Relaxed point defects in CuPSe2 (C2/c)

Each is one defect in a periodic cell, named by the atoms that it adds and removes. Nearby atoms may have rearranged, and its site needn't be the most stable one. Unless it was free, the lattice is the bulk crystal's, which may come from another functional.

Cu in place of one Se atom (Cu13P12Se23, charge -1), loosely relaxed in r2SCAN+rVV10:
48
Lattice="6.3863 -3.6513 6.0189 1.4504 -7.3025 -6.0119 9.287 3.6513 -6.0049" pbc="T T T"
Se 8.278 -4.506 -8.984
Se 11.789 -2.782 -9.029
P 12.63 -4.586 -7.788
P 6.766 -4.534 -7.23
Se 7.795 -6.201 -6.093
Se 11.045 -4.462 -6.056
Se 7.613 -2.729 -6.081
Se 7.681 0.994 -6.116
Se 15.38 -6.494 -5.919
Se 10.842 -0.984 -5.855
P 4.023 -6.319 -4.779
Cu 3.917 -2.668 -4.813
Cu 11.72 -6.375 -4.695
P 11.798 -2.674 -4.746
Cu 11.756 0.911 -4.702
Cu 6.147 -6.62 -4.505
P 6.07 -2.765 -4.351
Cu 6.111 0.876 -4.281
P 13.837 -6.333 -4.169
Cu 13.891 -2.767 -4.196
Se 7.014 -8.312 -3.072
Se 14.86 -4.683 -3.09
Se 10.176 -2.813 -3.07
Se 6.995 -1.05 -3.145
Cu 6.413 -4.405 -3.015
Se 10.098 -6.273 -2.881
Se 2.463 -2.64 -2.856
Se 10.165 1.043 -2.86
P 11.064 -4.565 -1.813
P 3.381 -0.94 -1.763
Cu 11.015 -8.174 -1.679
Cu 10.988 -0.914 -1.702
Cu 3.232 -4.548 -1.584
Cu 13.184 -4.507 -1.353
Cu 5.457 -8.184 -1.215
P 13.109 -0.961 -1.19
Cu 5.505 -0.873 -1.229
P 5.39 -4.699 -1.14
Se 9.483 -4.436 -0.089
Se 1.772 -0.822 -0.034
Se 9.417 -8.309 0.135
Se 6.273 -6.358 0.105
Se 6.128 -2.865 0.082
Se 9.434 -0.99 0.14
P 10.381 -2.714 1.219
P 4.59 -2.712 1.836
Se 8.866 -2.816 2.987
Se 5.404 -4.502 3.118

Cu in place of one Se atom (Cu13P12Se23, charge -3), loosely relaxed in r2SCAN+rVV10:
48
Lattice="6.3863 -3.6513 6.0189 1.4504 -7.3025 -6.0119 9.287 3.6513 -6.0049" pbc="T T T"
Se 11.602 -2.855 -9.161
Se 8.119 -4.508 -8.997
P 12.471 -4.65 -7.97
P 6.559 -4.519 -7.284
Se 7.424 -6.272 -6.229
Se 11.938 -0.891 -6.199
Se 11.236 -4.281 -6.053
Se 15.172 -6.461 -5.983
Se 7.355 -2.735 -6.035
P 12.768 -2.654 -5.007
P 3.849 -6.424 -4.813
Cu 3.702 -2.593 -4.782
Cu 11.589 -6.282 -4.738
Cu 11.763 0.966 -4.695
Cu 5.95 -6.295 -4.32
Cu 5.916 0.903 -4.304
P 5.821 -2.712 -4.216
P 13.705 -6.27 -4.146
Se 10.002 -2.788 -3.219
Se 6.81 -1.002 -3.148
Se 6.984 -8.03 -3
Se 9.905 -6.215 -2.973
Se 14.744 -4.713 -2.964
Se 6.428 -4.419 -2.952
Se 2.103 -2.692 -2.976
Se 10.01 0.942 -3.013
P 10.826 -4.406 -2
Cu 10.852 -8.119 -1.896
P 3.043 -0.951 -1.943
Cu 10.91 -1.006 -1.927
Cu 12.922 -4.527 -1.354
Cu 5.136 -0.941 -1.387
Cu 5.291 -8.185 -1.344
P 12.987 -0.999 -1.314
Cu 5.038 -4.301 -1.034
P 5.385 -6.306 -0.076
Se 9.315 -4.426 -0.107
Se 13.874 -2.68 -0.144
Se 1.582 -0.861 -0.128
Se 9.439 -0.907 0.03
Se 9.398 -8.252 0.077
Se 6.055 -2.536 0.177
Cu 7.116 -7.71 0.347
P 10.197 -2.687 1.144
P 4.599 -2.396 1.858
Cu 6.268 -6.118 2.041
Se 8.605 -2.73 2.868
Se 5.452 -4.186 3.241

Cu in place of one Se atom (Cu13P12Se23, charge -2, atomic moments summing to 0.8 μB), loosely relaxed in r2SCAN+rVV10:
48
Lattice="6.3863 -3.6513 6.0189 1.4504 -7.3025 -6.0119 9.287 3.6513 -6.0049" pbc="T T T"
Se 11.596 -2.867 -9.167
Se 8.113 -4.496 -8.981
P 12.451 -4.67 -7.991
P 6.544 -4.52 -7.273
Se 7.43 -6.254 -6.205
Se 11.971 -0.881 -6.189
Se 11.193 -4.294 -6.077
Se 15.163 -6.482 -5.979
Se 7.348 -2.734 -6.013
P 12.694 -2.703 -5.012
P 3.846 -6.404 -4.811
Cu 3.746 -2.606 -4.766
Cu 11.589 -6.279 -4.735
Cu 11.755 0.985 -4.681
Cu 5.943 -6.277 -4.294
Cu 5.939 0.91 -4.304
P 5.85 -2.707 -4.162
P 13.705 -6.278 -4.146
Se 10.005 -2.786 -3.23
Se 6.837 -0.985 -3.127
Se 6.974 -8.029 -2.999
Se 9.908 -6.216 -2.977
Se 14.801 -4.714 -2.981
Se 2.111 -2.68 -2.986
Se 9.984 0.929 -3.023
Se 6.5 -4.449 -2.904
P 10.843 -4.412 -2.015
P 3.039 -0.922 -1.963
Cu 10.842 -8.121 -1.899
Cu 10.904 -1.011 -1.933
Cu 12.956 -4.521 -1.363
Cu 5.136 -0.883 -1.401
Cu 5.274 -8.2 -1.343
P 12.982 -1.004 -1.33
Cu 5.005 -4.344 -1.028
Se 13.882 -2.67 -0.152
P 5.312 -6.361 -0.061
Se 9.37 -4.431 -0.104
Se 1.596 -0.841 -0.131
Se 9.448 -0.901 0.027
Se 9.392 -8.237 0.079
Se 6.02 -2.526 0.146
Cu 7.093 -7.735 0.331
P 10.221 -2.673 1.143
P 4.591 -2.39 1.861
Cu 6.255 -6.112 2.026
Se 8.602 -2.722 2.844
Se 5.457 -4.178 3.231

Cu in place of one P atom (Cu13P11Se24, charge -2), relaxed in r2SCAN+rVV10:
48
Lattice="6.3863 -3.6513 6.0189 1.4504 -7.3025 -6.0119 9.287 3.6513 -6.0049" pbc="T T T"
Se 11.874 -2.843 -9.065
Se 8.264 -4.523 -8.987
P 12.662 -4.662 -7.807
P 6.748 -4.591 -7.232
Se 7.781 -6.265 -6.188
Se 7.632 0.973 -6.121
Se 11.088 -4.44 -6.047
Se 7.541 -2.763 -6.022
Se 15.398 -6.514 -5.917
Se 11.063 -0.98 -5.818
P 4.068 -6.41 -4.862
Cu 3.869 -2.701 -4.813
Cu 11.726 -6.376 -4.702
P 11.942 -2.718 -4.704
Cu 11.745 0.973 -4.614
Cu 6.177 -6.429 -4.401
P 5.988 -2.754 -4.254
Cu 6.055 0.855 -4.292
P 13.844 -6.335 -4.163
Cu 14.036 -2.737 -4.153
Se 6.693 -4.507 -3.087
Se 10.203 -2.826 -3.118
Se 6.936 -1.053 -3.119
Se 7.013 -8.216 -3.006
Se 14.849 -4.726 -3.013
Se 10.106 -6.309 -2.897
Se 2.351 -2.653 -2.933
Se 10.084 1.015 -2.852
Cu 3.07 -4.584 -1.763
P 11.038 -4.585 -1.831
P 3.24 -0.932 -1.837
Cu 11.015 -0.941 -1.763
Cu 11.002 -8.227 -1.706
Cu 13.143 -4.547 -1.319
Cu 5.321 -0.804 -1.31
Cu 5.449 -8.251 -1.213
P 13.13 -0.948 -1.219
Cu 5.565 -4.589 -1.077
Se 9.445 -4.466 -0.112
Se 1.69 -0.865 -0.087
Se 9.428 -8.351 0.124
Se 6.238 -6.45 0.05
Se 5.943 -2.651 0.088
Se 9.472 -0.988 0.093
P 10.328 -2.731 1.202
P 4.595 -2.557 1.856
Se 8.739 -2.799 2.898
Se 5.428 -4.434 3.109

Cu in place of one P atom (Cu13P11Se24, charge -1, atomic moments summing to 0.8 μB), relaxed in r2SCAN+rVV10:
48
Lattice="6.3863 -3.6513 6.0189 1.4504 -7.3025 -6.0119 9.287 3.6513 -6.0049" pbc="T T T"
Se 11.865 -2.855 -9.078
Se 8.277 -4.484 -8.964
P 12.638 -4.67 -7.816
P 6.738 -4.578 -7.225
Se 7.772 -6.251 -6.173
Se 11.065 -4.444 -6.067
Se 7.65 0.969 -6.117
Se 7.533 -2.769 -5.979
Se 15.396 -6.525 -5.933
Se 11.05 -0.967 -5.83
P 4.064 -6.413 -4.867
Cu 3.866 -2.715 -4.804
Cu 11.718 -6.381 -4.73
P 11.889 -2.72 -4.723
Cu 11.739 0.978 -4.623
Cu 6.177 -6.424 -4.384
Cu 6.083 0.892 -4.274
P 13.834 -6.342 -4.191
P 5.972 -2.74 -4.207
Cu 14.017 -2.714 -4.188
Se 14.842 -4.686 -3.065
Se 10.216 -2.826 -3.109
Se 6.95 -1.039 -3.107
Se 7.02 -8.212 -3.011
Se 6.697 -4.53 -3.033
Se 10.116 -6.309 -2.91
Se 2.349 -2.651 -2.93
Se 10.082 1.002 -2.859
Cu 3.04 -4.595 -1.775
P 11.061 -4.6 -1.836
P 3.247 -0.929 -1.836
Cu 11.017 -0.941 -1.75
Cu 11 -8.222 -1.71
Cu 13.182 -4.551 -1.323
Cu 5.336 -0.794 -1.312
Cu 5.44 -8.262 -1.228
P 13.132 -0.971 -1.222
Cu 5.522 -4.618 -1.011
Se 9.489 -4.463 -0.107
Se 1.692 -0.864 -0.093
Se 6.265 -6.498 0.026
Se 9.434 -8.353 0.12
Se 5.955 -2.643 0.096
Se 9.462 -1.002 0.087
P 10.353 -2.72 1.21
P 4.584 -2.555 1.86
Se 8.759 -2.802 2.903
Se 5.431 -4.426 3.097

P in place of one Se atom (Cu12P13Se23, charge -1), relaxed in r2SCAN+rVV10:
48
Lattice="6.3863 -3.6513 6.0189 1.4504 -7.3025 -6.0119 9.287 3.6513 -6.0049" pbc="T T T"
Se 11.73 -2.831 -9.086
Se 8.3 -4.481 -8.939
P 12.573 -4.622 -7.829
P 6.723 -4.6 -7.213
Se 7.637 -6.306 -6.103
Se 11.026 -4.491 -6.068
Se 7.675 1.009 -6.127
Se 15.383 -6.473 -5.945
Se 7.512 -2.834 -5.923
Se 10.89 -1.018 -5.899
P 4.057 -6.349 -4.768
P 11.848 -2.705 -4.79
Cu 11.717 -6.402 -4.705
Cu 3.888 -2.75 -4.701
Cu 11.724 0.906 -4.714
Cu 13.972 -2.722 -4.31
Cu 6.13 0.9 -4.276
P 13.836 -6.348 -4.182
Cu 6.164 -6.238 -4.161
P 5.999 -2.793 -4.094
Se 6.99 -8.294 -3.117
Se 14.816 -4.653 -3.111
Se 10.257 -2.838 -3.084
Se 6.999 -1.011 -3.116
Se 10.115 -6.313 -2.889
P 6.848 -4.445 -2.916
Se 2.244 -2.646 -2.903
Se 10.117 0.997 -2.892
P 11.104 -4.624 -1.811
P 3.278 -0.985 -1.833
Cu 10.994 -8.227 -1.711
Cu 3.17 -4.559 -1.738
Cu 11.001 -0.931 -1.726
P 5.33 -4.571 -1.356
Cu 5.402 -8.212 -1.295
Cu 13.225 -4.576 -1.274
Cu 5.395 -0.919 -1.306
P 13.119 -0.947 -1.224
Se 6.22 -6.276 -0.145
Se 9.558 -4.495 -0.052
Se 1.75 -0.829 -0.058
Se 9.449 -8.328 0.132
Se 6.09 -2.822 0.053
Se 9.449 -1.021 0.116
P 10.401 -2.725 1.224
P 4.564 -2.68 1.8
Se 8.82 -2.828 2.936
Se 5.408 -4.472 3.072

P in place of one Cu atom (Cu11P13Se24, charge +2), loosely relaxed in r2SCAN+rVV10:
48
Lattice="6.3863 -3.6513 6.0189 1.4504 -7.3025 -6.0119 9.287 3.6513 -6.0049" pbc="T T T"
Se 11.751 -2.869 -9.084
Se 8.355 -4.467 -8.825
P 12.557 -4.683 -7.794
P 6.677 -4.424 -7.211
Se 7.68 1.046 -6.137
Se 7.36 -6.32 -5.981
Se 11.038 -4.555 -6.039
Se 10.995 -1.115 -6.022
Se 15.411 -6.451 -5.906
Se 7.625 -2.777 -5.878
P 3.745 -6.641 -4.965
P 11.915 -2.758 -4.804
Cu 11.581 0.85 -4.797
Cu 11.755 -6.46 -4.699
Cu 4.046 -2.874 -4.641
Cu 14.037 -2.702 -4.258
Cu 6.159 1.036 -4.282
P 5.834 -6.264 -4.227
P 13.865 -6.322 -4.131
P 6.149 -2.657 -4.034
Se 6.75 -8.154 -3.208
Se 14.891 -4.642 -3.086
Se 10.344 -2.82 -3.081
Se 6.998 -0.832 -3.058
Se 2.269 -2.725 -2.992
Se 10.111 -6.287 -2.914
Se 10.092 0.979 -2.905
Se 7.235 -4.142 -2.61
P 3.241 -1.043 -1.921
Cu 10.983 -8.228 -1.825
Cu 3.326 -4.583 -1.841
P 11.17 -4.638 -1.827
Cu 10.987 -0.916 -1.709
Cu 13.293 -4.567 -1.28
Cu 5.345 -0.931 -1.306
Cu 5.373 -8.173 -1.18
P 5.43 -4.571 -1.225
P 13.092 -0.894 -1.183
Se 1.53 -1.021 -0.298
Se 6.316 -6.269 -0.071
Se 9.721 -4.572 0.007
Se 9.544 -8.393 0.091
Se 6.088 -2.783 0.118
Se 9.407 -1.043 0.1
P 10.433 -2.687 1.21
P 4.403 -2.715 1.698
Se 8.833 -2.852 2.893
Se 5.356 -4.329 3.068
